Relaxed surfaces of Sc6GeTe5 (C2/m)

Miller indices refer to the conventional cell with roughly a = 7.2 Å, b = 12.4 Å, c = 7.2 Å, beta = 109.4°. A slab's termination, or an adsorbate's site, needn't be the most stable one. Unless it was free, the lattice is the bulk crystal's, which may come from another functional.

A (10-1) slab (4 Ge, 24 Sc and 20 Te atoms), relaxed in r2SCAN:
48
Lattice="8.2581 0 0 0 12.394 0 0 0 24.1593" pbc="T T F"
Te 2.09 2.038 7.414
Te 6.198 2.147 7.415
Te 6.198 10.247 7.415
Te 2.09 10.356 7.414
Ge 2.041 6.197 7.635
Te 6.195 6.197 7.632
Sc 3.922 4.315 7.947
Sc 3.922 8.079 7.947
Sc 4.232 0 7.98
Sc 0.189 4.257 7.966
Sc 0.189 8.137 7.966
Sc 8.209 0 8.068
Sc 6.376 1.845 10.372
Sc 1.9 1.892 10.403
Sc 2.089 6.197 10.352
Sc 1.9 10.502 10.403
Sc 6.376 10.549 10.372
Ge 0.028 0 10.692
Te 4.133 4.026 10.746
Te 4.133 8.368 10.746
Te 4.119 0 10.795
Te 8.238 4.124 10.785
Sc 6.138 6.197 10.764
Te 8.238 8.27 10.785
Sc 0.047 0 13.395
Te 6.205 2.073 13.374
Te 2.052 2.171 13.414
Te 2.066 6.197 13.364
Te 2.052 10.223 13.414
Te 6.205 10.321 13.374
Ge 6.157 6.197 13.467
Sc 4.096 0 13.807
Sc 4.285 4.305 13.756
Sc 8.067 4.352 13.787
Sc 8.067 8.042 13.787
Sc 4.285 8.089 13.756
Sc 6.235 6.197 16.091
Sc 2.263 1.882 16.213
Sc 5.996 1.94 16.193
Sc 1.953 6.197 16.18
Sc 2.263 10.512 16.213
Sc 5.996 10.454 16.193
Ge 4.144 0 16.524
Te 8.248 0 16.527
Te 8.245 4.05 16.745
Te 4.095 4.159 16.745
Te 4.095 8.235 16.745
Te 8.245 8.344 16.745

A (10-1) slab with GeSc4Te5 beyond the crystal's formula (8 Ge, 46 Sc and 40 Te atoms), relaxed in r2SCAN:
94
Lattice="12.394 0 0 0 16.5161 0 0 0 24.1593" pbc="T T F"
Te 2.141 2.072 7.464
Te 10.253 2.072 7.464
Te 2.038 6.165 7.472
Te 10.356 6.165 7.472
Te 2.236 10.226 7.508
Te 10.158 10.226 7.508
Te 2.118 14.505 7.504
Te 10.276 14.505 7.504
Te 6.197 2.094 7.608
Ge 6.197 6.2 7.737
Te 6.197 10.326 7.66
Ge 6.197 14.447 7.682
Sc 4.255 12.562 7.925
Sc 8.139 12.562 7.925
Sc 4.295 16.357 7.944
Sc 8.099 16.357 7.944
Sc 0 4.026 7.992
Sc 4.305 4.322 7.972
Sc 8.089 4.322 7.972
Sc 4.273 8.084 7.974
Sc 8.121 8.084 7.974
Sc 0 8.343 8.034
Sc 0 0.028 8.058
Sc 1.847 1.897 10.43
Sc 10.547 1.897 10.43
Sc 1.884 10.156 10.407
Sc 10.51 10.156 10.407
Sc 6.197 14.425 10.399
Sc 6.197 6.136 10.497
Sc 1.892 6.359 10.467
Sc 10.502 6.359 10.467
Sc 1.886 14.61 10.451
Sc 10.508 14.61 10.451
Te 0 12.39 10.604
Ge 0 8.258 10.656
Te 4.039 12.382 10.72
Te 8.355 12.382 10.72
Ge 0 16.491 10.681
Te 4.133 0.029 10.755
Te 8.26 0.029 10.755
Sc 6.197 2.142 10.765
Te 0 4.145 10.795
Te 4.015 4.125 10.76
Te 8.378 4.125 10.76
Te 4.142 8.259 10.789
Te 8.252 8.259 10.789
Sc 6.197 10.364 10.789
Te 2.064 2.044 13.404
Te 10.33 2.044 13.404
Te 2.158 6.207 13.439
Te 10.236 6.207 13.439
Sc 0 8.225 13.37
Te 2.055 10.33 13.37
Te 10.339 10.33 13.37
Te 6.197 14.444 13.365
Te 2.182 14.464 13.399
Te 10.212 14.464 13.399
Sc 0 16.447 13.394
Ge 6.197 2.098 13.479
Ge 6.197 10.331 13.503
Te 6.197 6.199 13.556
Sc 4.35 0.176 13.73
Sc 8.044 0.176 13.73
Sc 4.311 3.979 13.708
Sc 8.083 3.979 13.708
Sc 4.305 12.23 13.692
Sc 8.089 12.23 13.692
Sc 0 12.453 13.663
Sc 0 4.164 13.761
Sc 4.313 8.433 13.753
Sc 8.081 8.433 13.753
Sc 6.197 2.045 16.101
Sc 6.197 10.246 16.126
Sc 1.902 2.232 16.215
Sc 10.492 2.232 16.215
Sc 1.942 6.027 16.235
Sc 10.452 6.027 16.235
Sc 1.924 10.505 16.186
Sc 10.47 10.505 16.186
Sc 1.892 14.267 16.187
Sc 10.502 14.267 16.187
Sc 6.197 14.563 16.167
Ge 0 12.389 16.422
Ge 0 4.142 16.477
Te 0 8.263 16.5
Te 0 16.495 16.551
Te 4.056 0.001 16.695
Te 8.338 0.001 16.695
Te 4.079 4.084 16.655
Te 8.315 4.084 16.655
Te 3.961 8.363 16.652
Te 8.433 8.363 16.652
Te 4.159 12.424 16.687
Te 8.235 12.424 16.687

A (10-1) slab with GeSc4Te5 beyond the crystal's formula (4 Ge, 22 Sc and 20 Te atoms), relaxed in r2SCAN:
46
Lattice="8.2581 0 0 0 12.394 0 0 0 23.6902" pbc="T T F"
Te 4.191 3.972 7.306
Te 8.208 4.083 7.3
Te 8.208 8.31 7.3
Te 4.191 8.422 7.306
Te 4.084 0 7.407
Ge -0.001 0 7.539
Sc 6.328 1.917 7.712
Sc 1.882 1.953 7.712
Sc 1.882 10.441 7.712
Sc 6.328 10.477 7.712
Sc 6.125 6.197 7.782
Sc 4.274 4.316 10.199
Sc 8.091 4.304 10.244
Sc 4.274 8.078 10.199
Sc 8.091 8.09 10.244
Sc 0.037 0 10.284
Te 2.046 6.197 10.363
Ge 6.188 6.197 10.41
Te 6.173 2.052 10.534
Te 2.058 2.162 10.505
Te 2.058 10.232 10.505
Te 6.173 10.342 10.534
Sc 4.064 0 10.553
Sc 6.233 6.197 13.137
Te 8.239 4.035 13.185
Te 4.125 4.145 13.156
Te 4.125 8.249 13.156
Te 8.239 8.359 13.185
Ge 4.11 0 13.28
Te 8.251 0 13.327
Sc 2.206 1.893 13.446
Sc 2.002 6.197 13.406
Sc 2.206 10.501 13.446
Sc 6.023 1.881 13.491
Sc 6.023 10.513 13.491
Sc 4.172 0 15.908
Sc 0.157 4.244 15.978
Sc 3.969 4.28 15.978
Sc 3.969 8.114 15.978
Sc 0.157 8.15 15.978
Ge 2.04 6.197 16.151
Te 6.213 6.197 16.283
Te 2.089 2.114 16.39
Te 6.106 2.225 16.384
Te 6.106 10.169 16.384
Te 2.089 10.28 16.39

A (10-1) slab with Sc4Te10 beyond the crystal's formula (6 Ge, 40 Sc and 40 Te atoms), relaxed in r2SCAN:
86
Lattice="12.394 0 0 0 16.5161 0 0 0 24.1593" pbc="T T F"
Te 2.047 1.969 7.552
Te 10.347 1.969 7.552
Te 1.979 6.196 7.56
Te 10.414 6.196 7.56
Te 2.069 10.401 7.636
Te 10.325 10.401 7.636
Te 2.082 14.45 7.56
Te 10.312 14.45 7.56
Te 6.197 1.94 7.672
Te 6.197 10.435 7.724
Ge 6.197 14.441 7.773
Sc 0 4.153 7.86
Sc 0 12.364 7.911
Sc 4.297 16.393 7.949
Sc 8.097 16.393 7.949
Sc 0 8.254 8.021
Sc 4.305 12.501 7.973
Sc 8.089 12.501 7.973
Sc 0 0.003 8.11
Sc 1.96 6.362 10.408
Sc 10.434 6.362 10.408
Sc 1.941 1.906 10.463
Sc 10.453 1.906 10.463
Te 4.079 4.141 10.518
Te 8.315 4.141 10.518
Te 4.186 8.248 10.539
Te 8.208 8.248 10.539
Sc 6.197 14.405 10.477
Sc 6.197 2.151 10.648
Sc 1.945 10.137 10.61
Sc 10.449 10.137 10.61
Sc 1.876 14.612 10.646
Sc 10.518 14.612 10.646
Ge 0 0.02 10.749
Te 0 4.138 10.691
Sc 6.197 6.111 10.737
Ge 0 8.245 10.693
Sc 6.197 10.359 10.704
Te 0 12.364 10.669
Te 4.021 12.401 10.785
Te 8.373 12.401 10.785
Te 4.142 16.502 10.762
Te 8.252 16.502 10.762
Te 2.055 2.088 13.397
Ge 6.197 2.053 13.41
Te 10.339 2.088 13.397
Te 2.176 6.188 13.374
Te 10.218 6.188 13.374
Sc 0 12.478 13.422
Sc 4.321 3.977 13.514
Sc 8.073 3.977 13.514
Te 6.197 6.226 13.49
Sc 0 8.23 13.455
Sc 4.252 8.452 13.549
Sc 8.142 8.452 13.549
Ge 6.197 10.344 13.467
Te 6.197 14.451 13.468
Sc 0 16.438 13.511
Te 2.011 10.341 13.621
Te 10.383 10.341 13.621
Te 2.118 14.448 13.642
Te 10.276 14.448 13.642
Sc 4.256 0.167 13.696
Sc 8.138 0.167 13.696
Sc 0 4.184 13.682
Sc 4.237 12.227 13.752
Sc 8.157 12.227 13.752
Sc 6.197 2.07 16.049
Sc 6.197 10.335 16.139
Sc 1.9 2.196 16.211
Sc 10.493 2.196 16.211
Sc 1.892 6.088 16.186
Sc 10.502 6.088 16.186
Sc 6.197 6.225 16.249
Sc 6.197 14.436 16.299
Ge 0 4.148 16.386
Te 0 8.154 16.435
Te 0 0.133 16.488
Te 4.128 8.188 16.523
Te 8.266 8.188 16.523
Te 4.15 0.104 16.608
Te 8.244 0.104 16.608
Te 4.115 4.139 16.599
Te 8.279 4.139 16.599
Te 4.217 12.393 16.599
Te 8.176 12.393 16.599

A (10-1) slab with Sc4Te6 beyond the crystal's formula (8 Ge, 52 Sc and 46 Te atoms), relaxed in r2SCAN:
106
Lattice="8.2581 0 0 0 24.7879 0 0 0 29.9991" pbc="T T F"
Te 2.121 1.554 7.458
Te 6.191 22.835 7.465
Te 6.268 2.351 7.651
Sc 8.001 0.182 8.019
Sc 4.536 0.259 7.976
Te 4.12 16.388 10.324
Te 0.005 16.504 10.319
Te 0.018 20.523 10.342
Te 4.078 20.654 10.339
Sc 1.882 1.913 10.414
Te 0.011 8.274 10.391
Te 4.122 8.384 10.441
Sc 6.391 22.827 10.422
Te 4.108 4.16 10.498
Te 0.045 4.264 10.499
Sc 6.401 1.983 10.575
Te 4.124 12.387 10.583
Ge 8.231 12.38 10.595
Ge 0.013 24.764 10.618
Sc 1.843 22.782 10.81
Te 4.105 24.751 10.755
Sc 1.866 10.51 10.917
Sc 6.365 10.461 10.935
Sc 1.853 14.26 10.88
Sc 6.372 14.309 10.898
Sc 2.148 18.506 10.878
Sc 2.147 6.271 10.959
Sc 6.137 6.254 11
Sc 6.115 18.532 10.953
Sc 0.029 12.403 13.308
Sc 4.302 16.716 13.287
Sc 8.073 16.672 13.314
Sc 4.292 20.416 13.28
Sc 8.075 20.45 13.319
Sc 0.023 24.778 13.253
Sc 4.288 4.333 13.444
Sc 4.311 8.101 13.438
Sc 8.071 8.11 13.397
Te 6.187 2.074 13.543
Te 2.057 2.16 13.482
Sc 8.09 4.326 13.475
Te 6.164 22.703 13.47
Ge 6.195 6.206 13.602
Ge 6.203 18.57 13.575
Te 2.058 22.608 13.605
Te 2.062 10.225 13.716
Sc 4.06 12.393 13.72
Te 6.164 14.453 13.715
Te 2.063 14.563 13.677
Te 2.04 18.561 13.686
Sc 4.084 0.003 13.767
Te 2.056 6.232 13.765
Te 6.176 10.347 13.753
Sc 6.213 6.194 16.232
Te 4.121 20.638 16.246
Te 8.241 24.753 16.234
Te -0.001 12.423 16.313
Te 8.234 16.422 16.322
Te 4.133 16.532 16.284
Sc 6.237 18.592 16.279
Te 8.235 20.76 16.283
Te 8.239 8.377 16.394
Ge 4.094 12.414 16.424
Ge 4.103 24.779 16.398
Sc 2.207 1.871 16.524
Te 8.24 4.037 16.517
Te 4.11 4.123 16.456
Te 4.133 8.282 16.529
Sc 6.009 1.864 16.555
Sc 2.226 22.874 16.602
Sc 5.986 22.884 16.561
Sc 2.016 6.207 16.746
Sc 2.222 10.535 16.68
Sc 6.005 10.569 16.719
Sc 2.224 14.313 16.685
Sc 5.996 14.269 16.712
Sc 2.01 18.582 16.691
Sc 4.182 12.453 19.046
Sc 4.16 24.731 18.999
Sc 8.151 24.714 19.04
Sc 8.149 12.479 19.121
Sc 0.186 16.725 19.12
Sc 3.925 16.676 19.101
Sc 0.174 20.475 19.083
Sc 3.932 20.524 19.064
Te 6.192 6.234 19.244
Sc 0.197 8.203 19.189
Sc 3.896 4.214 19.424
Ge 2.026 6.221 19.381
Ge 2.066 18.605 19.405
Te 6.174 18.598 19.416
Te 1.994 1.933 19.5
Te 6.189 2.037 19.501
Sc 0.158 4.284 19.585
Sc 3.906 8.157 19.577
Te 6.175 22.601 19.558
Te 2.028 22.71 19.608
Te 6.219 10.331 19.66
Te 2.021 10.462 19.658
Te 2.034 14.481 19.68
Te 6.177 14.597 19.676
Sc 5.762 5.938 22.023
Sc 2.297 6.015 21.98
Te 4.029 3.846 22.348
Te 8.176 4.643 22.541
Te 4.106 8.15 22.534

A (10-1) slab with Sc6Te10 beyond the crystal's formula (6 Ge, 42 Sc and 40 Te atoms), relaxed in r2SCAN:
88
Lattice="12.394 0 0 0 16.5161 0 0 0 24.1593" pbc="T T F"
Te 10.444 1.847 7.401
Te 10.321 14.448 7.445
Te 2.094 1.961 7.506
Te 10.26 6.05 7.525
Te 1.872 6.208 7.519
Te 2.138 14.432 7.516
Te 6.28 2.07 7.635
Te 2.046 10.385 7.631
Te 10.311 10.397 7.617
Te 6.201 10.439 7.706
Ge 6.197 14.48 7.744
Sc 0.049 4.066 7.91
Sc 0 12.375 7.889
Sc 8.571 3.774 7.977
Sc 12.347 8.302 8.049
Sc 4.328 12.509 7.983
Sc 8.083 12.52 7.956
Sc 8.129 16.343 7.971
Sc 4.3 16.412 7.962
Sc 0.097 16.437 8.11
Sc 1.916 1.904 10.431
Sc 10.523 1.865 10.418
Sc 1.918 6.369 10.389
Sc 6.203 14.431 10.446
Te 4.073 4.154 10.543
Sc 10.459 6.382 10.477
Te 8.202 8.231 10.532
Te 4.154 8.268 10.533
Sc 10.535 14.627 10.48
Sc 1.919 10.142 10.604
Sc 10.427 10.13 10.609
Te 12.385 12.367 10.638
Sc 1.898 14.608 10.597
Sc 6.173 2.141 10.735
Te 8.329 4.147 10.716
Te 12.388 4.134 10.724
Ge 12.378 8.256 10.7
Sc 6.209 10.356 10.71
Ge 0.034 16.51 10.725
Te 4.143 0.002 10.772
Te 8.266 0.005 10.779
Sc 6.122 6.187 10.784
Te 4.034 12.403 10.793
Te 8.374 12.408 10.757
Te 2.054 2.071 13.387
Ge 6.163 2.079 13.434
Te 10.325 2.068 13.381
Te 2.163 6.186 13.367
Te 10.217 6.181 13.402
Sc 12.382 8.233 13.449
Sc 0.075 12.402 13.376
Te 10.262 14.442 13.443
Te 6.203 14.455 13.435
Sc 0.024 16.448 13.424
Te 6.206 6.222 13.521
Ge 6.213 10.333 13.46
Sc 4.299 3.981 13.563
Sc 4.278 8.448 13.556
Sc 8.164 8.459 13.55
Te 2.042 10.321 13.627
Te 10.389 10.359 13.627
Te 2.124 14.436 13.617
Sc 4.281 0.169 13.728
Sc 8.068 0.208 13.741
Sc 8.056 3.962 13.679
Sc 12.388 4.158 13.714
Sc 8.132 12.207 13.682
Sc 4.279 12.22 13.77
Sc 6.1 2.152 16.05
Sc 6.244 10.287 16.11
Sc 1.897 2.177 16.197
Sc 10.462 2.246 16.188
Sc 1.869 6.08 16.176
Sc 10.508 6.069 16.203
Sc 6.148 14.523 16.25
Sc 10.02 14.815 16.183
Sc 6.197 6.215 16.27
Ge 0 4.109 16.415
Te 12.311 0.003 16.525
Te 12.39 8.15 16.453
Te 4.151 8.204 16.528
Te 8.28 8.192 16.543
Te 4.059 4.157 16.643
Te 4.325 12.381 16.64
Te 8.331 12.539 16.634
Te 4.102 0.112 16.653
Te 8.27 4.141 16.715
Te 8.147 0.226 16.758

A (10-1) slab with Sc4Te8 beyond the crystal's formula (6 Ge, 40 Sc and 38 Te atoms), relaxed in r2SCAN:
84
Lattice="8.2581 0 0 0 24.7879 0 0 0 27.0792" pbc="T T F"
Te 2.07 2.012 7.672
Te 6.18 2.01 7.674
Te 2.07 22.776 7.672
Te 6.18 22.778 7.674
Sc 4.125 0 7.91
Sc 8.253 0 7.986
Te 0.003 8.28 10.411
Te 4.134 8.38 10.432
Te 4.134 16.408 10.432
Te 0.003 16.508 10.411
Sc 1.899 1.995 10.494
Sc 6.35 2.01 10.501
Te 4.131 4.155 10.538
Te -0.001 4.263 10.515
Te 4.126 12.394 10.48
Te -0.001 20.525 10.515
Te 4.131 20.633 10.538
Sc 1.899 22.793 10.494
Sc 6.35 22.778 10.501
Ge 8.245 12.394 10.584
Ge 8.255 0 10.669
Te 4.124 0 10.777
Sc 2.145 6.264 10.801
Sc 1.875 10.539 10.782
Sc 6.369 10.497 10.779
Sc 1.875 14.249 10.782
Sc 6.369 14.291 10.779
Sc 2.145 18.524 10.801
Sc 6.131 6.261 10.958
Sc 6.131 18.527 10.958
Sc 0.044 0 13.311
Sc 0.088 12.394 13.426
Te 6.185 2.073 13.54
Te 2.056 2.183 13.54
Sc 4.289 4.345 13.536
Sc 8.082 4.345 13.543
Ge 6.185 6.238 13.54
Te 2.056 6.258 13.54
Sc 4.305 8.137 13.54
Sc 8.065 8.137 13.539
Te 2.056 10.197 13.54
Te 6.185 10.382 13.54
Te 6.185 14.406 13.54
Te 2.056 14.591 13.54
Sc 4.305 16.651 13.54
Sc 8.065 16.651 13.539
Te 2.056 18.53 13.54
Ge 6.185 18.55 13.54
Sc 4.289 20.443 13.536
Sc 8.082 20.443 13.543
Te 2.056 22.605 13.54
Te 6.185 22.715 13.54
Sc 4.024 12.394 13.653
Sc 4.069 0 13.768
Sc 6.24 6.261 16.121
Sc 6.24 18.527 16.121
Te 8.246 0 16.302
Sc 1.967 6.264 16.279
Sc 2.237 10.539 16.297
Sc 6.001 10.497 16.3
Sc 2.237 14.249 16.297
Sc 6.001 14.291 16.3
Sc 1.967 18.524 16.279
Ge 4.115 0 16.41
Te 8.239 4.155 16.541
Ge 4.126 12.394 16.496
Te 8.239 20.633 16.541
Sc 2.213 1.995 16.585
Sc 6.02 2.01 16.579
Te 4.113 4.263 16.564
Te 8.236 8.38 16.647
Te 8.244 12.394 16.599
Te 8.236 16.408 16.647
Te 4.113 20.525 16.564
Sc 2.213 22.793 16.585
Sc 6.02 22.778 16.579
Te 4.11 8.28 16.668
Te 4.11 16.508 16.668
Sc 4.117 0 19.093
Sc 8.246 0 19.169
Te 2.042 2.012 19.407
Te 6.19 2.01 19.405
Te 2.042 22.776 19.407
Te 6.19 22.778 19.405

A (10-1) slab with Sc4Te8 beyond the crystal's formula (3 Ge, 22 Sc and 23 Te atoms), relaxed in r2SCAN:
48
Lattice="8.2581 0 0 0 12.394 0 0 0 27.0792" pbc="T T F"
Te 2.072 2.01 7.665
Te 6.182 2.008 7.666
Te 2.072 10.384 7.665
Te 6.182 10.386 7.666
Sc 4.127 0 7.892
Sc 8.254 0 7.969
Sc 1.907 1.983 10.483
Sc 6.346 1.993 10.489
Te 4.132 4.107 10.535
Te 8.255 4.217 10.511
Te 8.255 8.177 10.511
Te 4.132 8.287 10.535
Sc 1.907 10.411 10.483
Sc 6.346 10.401 10.489
Ge 8.257 0 10.66
Te 4.124 0 10.771
Sc 2.142 6.197 10.798
Sc 6.128 6.197 10.957
Sc 0.049 0 13.304
Te 6.185 2.047 13.54
Te 2.056 2.164 13.54
Sc 4.287 4.298 13.537
Sc 8.083 4.298 13.542
Te 2.056 6.197 13.54
Ge 6.185 6.197 13.54
Sc 4.287 8.096 13.537
Sc 8.083 8.096 13.542
Te 2.056 10.23 13.54
Te 6.185 10.347 13.54
Sc 4.064 0 13.775
Sc 6.242 6.197 16.122
Te 8.246 0 16.308
Sc 1.97 6.197 16.281
Ge 4.113 0 16.419
Te 8.238 4.107 16.545
Te 8.238 8.287 16.545
Sc 2.205 1.983 16.596
Sc 6.025 1.993 16.59
Te 4.115 4.217 16.568
Te 4.115 8.177 16.568
Sc 2.205 10.411 16.596
Sc 6.025 10.401 16.59
Sc 4.116 0 19.111
Sc 8.243 0 19.187
Te 2.04 2.01 19.415
Te 6.189 2.008 19.414
Te 2.04 10.384 19.415
Te 6.189 10.386 19.414

A (10-1) slab with Sc2Te6 beyond the crystal's formula (8 Ge, 50 Sc and 46 Te atoms), relaxed in r2SCAN:
104
Lattice="8.2581 0 0 0 24.7879 0 0 0 29.9991" pbc="T T F"
Te 6.17 22.885 7.441
Te 2.102 1.611 7.459
Te 6.26 2.379 7.654
Sc 7.994 0.212 8.009
Sc 4.51 0.302 7.96
Sc 1.87 1.931 10.42
Te 0.009 8.265 10.412
Te 8.233 20.585 10.424
Te 4.139 20.726 10.424
Sc 6.333 22.781 10.393
Te 4.106 4.156 10.5
Te 0.042 4.275 10.498
Te 4.126 8.376 10.45
Te 4.179 16.317 10.457
Te 8.207 16.433 10.453
Sc 6.398 2.004 10.58
Te 4.106 12.343 10.585
Ge 0.008 24.748 10.608
Te 4.093 -0.002 10.742
Ge 8.247 12.368 10.706
Sc 1.869 22.728 10.794
Sc 1.875 10.482 10.936
Sc 1.88 14.299 10.88
Sc 6.325 14.277 10.881
Sc 6.114 18.538 10.903
Sc 6.126 6.248 11.011
Sc 2.161 6.268 10.964
Sc 6.361 10.455 10.952
Sc 0.028 0.014 13.25
Sc 4.265 16.691 13.346
Sc 4.272 20.481 13.306
Sc 8.08 20.467 13.35
Sc 4.292 4.335 13.448
Sc 8.065 8.114 13.43
Sc 8.093 16.684 13.39
Te 6.184 2.077 13.542
Te 2.06 2.17 13.481
Sc 8.087 4.316 13.473
Sc 4.311 8.081 13.453
Sc 0.037 12.371 13.453
Te 2.044 18.58 13.508
Ge 6.177 18.577 13.534
Te 6.177 22.735 13.477
Ge 6.201 6.199 13.611
Te 2.051 22.635 13.591
Te 2.068 10.209 13.725
Sc 4.062 12.383 13.726
Te 6.173 14.435 13.7
Te 2.057 14.542 13.67
Sc 4.084 0.008 13.757
Te 2.049 6.222 13.766
Te 6.169 10.341 13.755
Sc 6.213 6.189 16.242
Te 4.128 20.644 16.244
Te 8.248 24.763 16.234
Te 8.24 16.443 16.329
Te 4.124 16.55 16.299
Sc 6.235 18.602 16.273
Te 8.229 20.776 16.274
Ge 4.096 -0.002 16.388
Te 8.247 8.35 16.408
Sc 2.211 1.881 16.526
Te 8.238 4.027 16.518
Te 4.113 4.12 16.457
Te 4.12 8.25 16.522
Ge 4.12 12.408 16.465
Te 8.253 12.405 16.491
Sc 2.002 18.614 16.546
Sc 5.986 22.904 16.546
Sc 6.005 1.862 16.551
Sc 2.218 10.518 16.649
Sc 2.204 14.301 16.609
Sc 2.232 22.871 16.569
Sc 2.011 6.183 16.749
Sc 6.026 10.504 16.693
Sc 6.032 14.294 16.653
Sc 3.936 20.53 19.047
Sc 4.171 24.736 18.988
Sc 8.137 24.717 19.035
Sc 4.183 12.447 19.096
Sc 0.159 16.686 19.119
Sc 3.972 16.708 19.118
Sc 0.164 20.503 19.063
Sc 0.17 8.257 19.205
Te 6.204 6.199 19.257
Ge 2.05 18.617 19.293
Sc 3.9 4.193 19.419
Ge 2.032 6.236 19.391
Te 6.192 18.642 19.414
Te 1.997 1.922 19.501
Te 6.191 2.04 19.499
Te 2.09 14.552 19.546
Te 6.118 14.668 19.543
Te 6.171 22.609 19.549
Sc 0.169 4.266 19.579
Sc 3.964 8.203 19.606
Te 6.158 10.259 19.575
Te 2.064 10.4 19.575
Te 2.031 22.72 19.587
Sc 5.788 5.895 22.039
Sc 2.303 5.985 21.991
Te 4.037 3.818 22.345
Te 8.195 4.586 22.54
Te 4.128 8.1 22.558

A (10-1) slab with GeSc4Te5 beyond the crystal's formula (8 Ge, 46 Sc and 40 Te atoms), relaxed in r2SCAN:
94
Lattice="12.394 0 0 0 16.5161 0 0 0 24.1593" pbc="T T F"
Te 2.149 2.031 7.385
Te 10.232 2.027 7.407
Te 10.332 14.444 7.428
Te 2.064 14.456 7.369
Te 10.405 6.099 7.519
Te 2.022 6.182 7.477
Te 2.11 10.324 7.505
Te 6.199 2.036 7.648
Te 10.35 10.434 7.594
Ge 6.094 6.102 7.691
Te 6.153 10.372 7.66
Ge 6.205 14.458 7.685
Sc 4.225 4.236 7.946
Sc 8.058 4.341 7.91
Sc 4.306 8.067 7.918
Sc 4.298 12.575 7.945
Sc 12.384 3.968 7.963
Sc 0.028 12.402 8.002
Sc 8.087 12.52 7.953
Sc 4.255 16.323 7.977
Sc 8.134 16.318 7.978
Sc 0.001 0.032 8.062
Sc 12.332 8.318 8.075
Sc 6.202 6.169 10.334
Sc 1.849 1.877 10.359
Sc 10.56 1.884 10.359
Sc 6.175 14.426 10.393
Sc 1.901 14.635 10.372
Sc 10.528 14.618 10.42
Sc 1.876 6.362 10.468
Sc 10.471 6.385 10.464
Sc 1.867 10.148 10.468
Te 8.243 8.272 10.594
Sc 10.468 10.151 10.559
Te 8.355 4.108 10.712
Te 4.133 8.274 10.726
Ge 12.378 8.257 10.701
Sc 6.229 10.371 10.739
Te 4.024 12.38 10.74
Ge 0.005 16.494 10.682
Te 4.12 0.017 10.798
Te 8.277 0.011 10.793
Sc 6.186 2.097 10.793
Te 4.02 4.118 10.755
Te 12.388 4.14 10.773
Te 0.008 12.398 10.819
Te 8.366 12.414 10.751
Te 6.189 6.191 13.341
Te 2.077 2.056 13.362
Te 10.314 2.062 13.366
Te 2.173 6.209 13.42
Te 10.225 6.175 13.408
Sc 12.362 8.218 13.42
Te 2.064 10.315 13.433
Te 6.203 14.449 13.386
Te 2.177 14.471 13.404
Te 10.236 14.481 13.447
Sc 0.011 16.492 13.367
Ge 6.192 2.095 13.477
Ge 6.213 10.333 13.458
Sc 8.123 8.438 13.6
Te 10.348 10.317 13.566
Sc 8.063 3.971 13.739
Sc 4.33 8.441 13.691
Sc 4.321 12.227 13.691
Sc 8.119 12.204 13.696
Sc 4.348 0.196 13.8
Sc 8.03 0.189 13.8
Sc 4.296 3.954 13.788
Sc 0.022 4.163 13.767
Sc 12.389 12.42 13.826
Sc 6.196 2.041 16.097
Sc 6.259 10.271 16.084
Sc 1.942 2.266 16.182
Sc 10.457 2.271 16.181
Sc 1.899 6.014 16.215
Sc 10.504 6.069 16.206
Sc 6.169 6.187 16.157
Sc 1.891 10.523 16.241
Sc 10.533 14.248 16.249
Sc 1.972 14.353 16.213
Sc 6.207 14.621 16.196
Te 12.392 0.037 16.511
Ge 12.386 4.131 16.474
Te 0.044 8.217 16.499
Ge 0.103 12.487 16.469
Te 8.241 8.155 16.565
Te 8.186 12.49 16.641
Te 8.259 4.145 16.732
Te 4.087 8.266 16.654
Te 4.175 12.407 16.682
Te 4.048 0.042 16.774
Te 8.359 0.046 16.753
Te 4.133 4.133 16.79

A (10-1) slab with Sc8Te10 beyond the crystal's formula (6 Ge, 44 Sc and 40 Te atoms), relaxed in r2SCAN:
90
Lattice="12.394 0 0 0 16.5161 0 0 0 24.1593" pbc="T T F"
Te 2.172 6.172 7.433
Te 2.1 14.455 7.417
Te 2.128 2.035 7.486
Te 10.381 1.965 7.498
Te 10.509 6.191 7.497
Te 2.094 10.391 7.478
Te 10.302 14.443 7.542
Te 6.189 2.075 7.646
Te 10.366 10.432 7.616
Te 6.165 10.306 7.666
Ge 6.229 14.456 7.707
Sc 12.386 4.093 7.916
Sc 4.312 16.359 7.948
Sc 4.158 4.1 8.045
Sc 4.053 8.313 8.038
Sc 0.006 12.424 8.022
Sc 8.087 12.496 7.989
Sc 4.337 12.557 7.95
Sc 8.114 16.397 7.965
Sc 0.007 8.283 8.059
Sc 0.009 16.493 8.103
Sc 10.494 1.912 10.421
Sc 6.161 6.105 10.426
Sc 1.904 6.39 10.449
Sc 10.462 6.361 10.381
Sc 6.2 14.403 10.421
Sc 1.878 14.629 10.434
Sc 1.896 1.868 10.458
Te 8.328 4.142 10.548
Sc 1.889 10.124 10.454
Te 8.216 8.245 10.551
Sc 10.465 10.136 10.571
Sc 10.517 14.61 10.581
Ge 12.382 0.004 10.722
Sc 6.23 2.144 10.731
Te 0.014 4.14 10.736
Ge 12.366 8.249 10.693
Sc 6.219 10.371 10.746
Te 4.025 12.384 10.743
Te 4.156 0.007 10.752
Te 4 4.111 10.797
Te 4.155 8.263 10.794
Te 0.004 12.374 10.821
Te 8.373 12.398 10.795
Te 8.262 16.512 10.776
Te 6.193 6.215 13.338
Te 2.041 2.066 13.408
Ge 6.209 2.069 13.438
Te 10.329 2.077 13.384
Te 2.172 6.205 13.416
Te 10.218 6.191 13.364
Sc 12.372 8.218 13.413
Te 2.042 10.326 13.365
Te 6.183 14.449 13.423
Te 2.197 14.478 13.362
Sc 12.361 16.445 13.428
Ge 6.224 10.34 13.466
Sc 8.074 3.979 13.578
Sc 8.126 8.453 13.588
Te 10.375 10.344 13.609
Te 10.263 14.447 13.612
Sc 4.301 0.205 13.701
Sc 8.097 0.161 13.739
Sc 4.319 3.96 13.726
Sc 12.391 4.186 13.738
Sc 4.308 8.465 13.705
Sc 4.293 12.2 13.71
Sc 0.036 12.484 13.734
Sc 8.129 12.228 13.779
Sc 6.188 2.096 16.056
Sc 6.191 6.165 16.137
Sc 2.144 10.276 16.121
Sc 6.19 10.307 16.1
Sc 2.039 14.489 16.114
Sc 1.885 2.23 16.211
Sc 10.477 2.192 16.194
Sc 1.86 6.032 16.209
Sc 10.504 6.093 16.17
Sc 6.205 14.496 16.243
Ge 12.362 4.133 16.452
Te 8.225 8.157 16.543
Te 0.032 8.284 16.494
Te 0.008 16.514 16.513
Te 8.289 4.147 16.617
Te 4.069 0.038 16.673
Te 8.21 0.108 16.661
Te 4.097 4.134 16.743
Te 4.103 8.198 16.681
Te 4.025 12.417 16.726
Te 8.082 12.399 16.662
